Relaxed surfaces of NiTeBi2Se2O14 (P-31c)

Miller indices refer to the conventional cell with roughly a = 5.0 Å, c = 25.4 Å. A slab's termination, or an adsorbate's site, needn't be the most stable one. Unless it was free, the lattice is the bulk crystal's, which may come from another functional.

A (0001) slab (4 Bi, 2 Ni, 28 O, 4 Se and 2 Te atoms), relaxed in r2SCAN+rVV10:
40
Lattice="5.0517 0 0 -2.5258 4.3749 0 0 0 39.7191" pbc="T T F"
O 2.526 1.458 7.235
Se 2.526 1.458 8.815
O 1.811 0.103 9.508
O 4.057 1.517 9.508
O 1.71 2.755 9.508
Bi 0 0 10.777
O 3.153 0.037 12.447
O 0.982 1.626 12.447
O 3.443 2.712 12.447
Ni 2.526 1.458 13.505
Te 0 2.917 13.504
O 1.9 0.037 14.562
O 4.07 1.627 14.562
O 1.608 2.711 14.562
Bi 0 0 16.23
O 3.247 0.11 17.5
O 0.998 1.508 17.5
O 3.333 2.757 17.5
Se 2.526 1.458 18.191
O 2.526 1.458 19.775
O 0 2.917 19.944
Se 0 2.917 21.528
O -0.807 1.618 22.219
O 1.528 2.867 22.219
O -0.721 4.265 22.219
Bi 0 0 23.49
O 0.918 1.664 25.157
O -1.544 2.748 25.157
O 0.626 4.338 25.157
Te 2.526 1.458 26.215
Ni 0 2.917 26.214
O -0.917 1.663 27.272
O 1.544 2.749 27.272
O -0.627 4.338 27.272
Bi 0 0 28.942
O 0.816 1.62 30.211
O -1.531 2.858 30.211
O 0.715 4.272 30.211
Se 0 2.917 30.904
O 0 2.917 32.484

A (0001) slab (8 Bi, 4 Ni, 56 O, 8 Se and 4 Te atoms), relaxed in r2SCAN+rVV10 with the first 42 atoms held:
80
Lattice="5.0517 0 0 -2.5258 4.3749 0 0 0 65.1535" pbc="T T F"
O 2.526 1.458 19.772
O 0 2.917 19.947
Se 0 2.917 21.531
O -0.807 1.617 22.222
O 1.529 2.868 22.222
O -0.722 4.265 22.222
Bi 0 0 23.493
O 0.918 1.664 25.16
O -1.544 2.748 25.16
O 0.626 4.338 25.16
Te 2.526 1.458 26.218
Ni 0 2.917 26.218
O -0.918 1.664 27.276
O 1.544 2.748 27.276
O -0.626 4.338 27.276
Bi 0 0 28.943
O 0.807 1.617 30.215
O -1.529 2.868 30.215
O 0.722 4.265 30.215
Se 0 2.917 30.905
O 0 2.917 32.489
O 2.526 1.458 32.664
Se 2.526 1.458 34.248
O 1.804 0.11 34.939
O 4.054 1.507 34.939
O 1.719 2.758 34.939
Bi 0 0 36.211
O 3.152 0.037 37.878
O 0.982 1.627 37.878
O 3.444 2.711 37.878
Ni 2.526 1.458 38.935
Te 0 2.917 38.935
O 1.9 0.037 39.993
O 4.07 1.627 39.993
O 1.608 2.711 39.993
Bi 0 0 41.66
O 3.248 0.11 42.932
O 0.997 1.507 42.932
O 3.332 2.758 42.932
Se 2.526 1.458 43.623
O 2.526 1.458 45.206
O 0 2.917 45.382
O 2.526 1.458 7.231
Se 2.526 1.458 8.811
O 1.812 0.103 9.504
O 4.056 1.517 9.504
O 1.71 2.754 9.504
Bi 0 0 10.773
O 3.153 0.037 12.443
O 0.981 1.626 12.443
O 3.443 2.712 12.443
Ni 2.526 1.458 13.501
Te 0 2.917 13.5
O 1.9 0.037 14.558
O 4.069 1.627 14.558
O 1.608 2.71 14.558
Bi 0 0 16.225
O 3.248 0.11 17.497
O 0.997 1.507 17.497
O 3.332 2.758 17.497
Se 2.526 1.458 18.188
Se 0 2.917 46.966
O -0.806 1.617 47.657
O 1.529 2.868 47.657
O -0.722 4.265 47.657
Bi 0 0 48.928
O 0.918 1.664 50.595
O -1.543 2.748 50.595
O 0.625 4.338 50.595
Te 2.526 1.458 51.654
Ni 0 2.917 51.653
O -0.917 1.663 52.711
O 1.545 2.749 52.711
O -0.627 4.338 52.711
Bi 0 0 54.381
O 0.816 1.62 55.65
O -1.531 2.858 55.65
O 0.714 4.272 55.65
Se 0 2.917 56.343
O 0 2.917 57.923
